Relaxed structures from a DFT study of the aqueous equilibrium [HfF5(H2O)2]⁻ + F⁻ ⇌ [HfF6]²⁻ + 2 H2O

They can include metastable forms and fragments. Learned potentials proposed many of the starting structures.

A dissolved species (6 F and 1 Hf atoms, charge -2, singlet), relaxed in B3LYP-D4 in a continuum of water:
7
pbc="F F F"
Hf 0 0 0
F -0.988 -1.177 -1.331
F 1.678 -0.118 -1.14
F -0.583 1.651 -1.032
F -1.677 0.12 1.141
F 0.988 1.177 1.331
F 0.582 -1.653 1.03

A dissolved species with 12 outer waters (6 F, 24 H, 1 Hf and 12 O atoms, charge -2, singlet), relaxed in B3LYP-D4 in a continuum of water:
43
pbc="F F F"
Hf -0.158 1.79 -1.144
F -1.91 0.966 -1.818
F 0.624 1.45 -2.981
F -0.84 3.607 -1.626
F -1.049 1.797 0.698
F 1.526 2.641 -0.414
F 0.633 -0.032 -0.612
O 1.054 -2.525 -1.55
H 1.756 -2.91 -0.976
H 0.95 -1.611 -1.212
O 0.024 -0.921 3.265
H 0.079 0.055 3.372
H -0.701 -1.032 2.604
O -2.262 -1.411 -3.129
H -2.283 -0.547 -2.672
H -1.362 -1.415 -3.531
O 2.143 -0.896 1.505
H 1.636 -0.594 0.723
H 1.44 -1.005 2.195
O 2.95 -3.268 0.363
H 2.655 -4.016 0.904
H 2.698 -2.462 0.88
O -1.976 -0.905 1.326
H -1.833 -1.513 0.56
H -1.743 -0.015 1.005
O -1.642 -2.738 -0.74
H -0.68 -2.83 -0.916
H -1.97 -2.331 -1.576
O -0.41 3.767 5.048
H -0.191 3.088 4.364
H -0.643 3.255 5.836
O 0.215 1.888 3.14
H -0.318 1.929 2.318
H 1.146 1.94 2.811
O 2.715 1.833 1.951
H 2.389 2.175 1.093
H 2.669 0.856 1.844
O -3.139 2.085 -4.046
H -2.711 1.705 -3.253
H -3.23 1.333 -4.65
O 0.413 -1.181 -3.995
H 0.541 -0.263 -3.681
H 0.794 -1.737 -3.286

A dissolved species with 12 outer waters (6 F, 24 H, 1 Hf and 12 O atoms, charge -2, singlet), relaxed in B3LYP-D4 in a continuum of water:
43
pbc="F F F"
Hf 1.312 1.488 1.1
F -0.623 1.197 0.487
F 1.925 0.197 -0.341
F 1.527 3.027 -0.201
F 0.669 2.793 2.507
F 3.223 1.698 1.727
F 1.085 -0.068 2.408
O -1.325 -0.343 3.829
H -0.409 -0.271 3.494
H -1.823 -0.596 3.024
O -2.137 -1.011 1.148
H -1.689 -0.182 0.876
H -1.388 -1.656 1.21
O -1.136 -1.882 -2.781
H -1.954 -1.858 -2.229
H -1.071 -0.98 -3.178
O -1.641 2.447 4
H -0.843 2.68 3.487
H -1.624 1.463 3.996
O -1.737 2.266 -1.797
H -1.206 3.092 -1.878
H -1.397 1.852 -0.977
O 0.145 -2.532 1.402
H 0.467 -2.515 0.468
H 0.588 -1.767 1.817
O -0.042 4.477 -1.852
H 0.408 4.583 -2.704
H 0.606 4.011 -1.279
O 1.031 -2.213 -1.193
H 0.232 -2.074 -1.77
H 1.368 -1.316 -0.984
O -3.392 -1.735 -1.17
H -3.829 -2.588 -1.025
H -2.99 -1.499 -0.295
O 2.913 -3.732 -2.5
H 3.26 -4.345 -1.835
H 2.244 -3.189 -2.014
O 4.679 -0.592 2.214
H 4.009 -1.29 2.259
H 4.164 0.225 2.046
O -0.889 0.662 -3.825
H -1.215 1.265 -3.105
H -1.493 0.809 -4.568
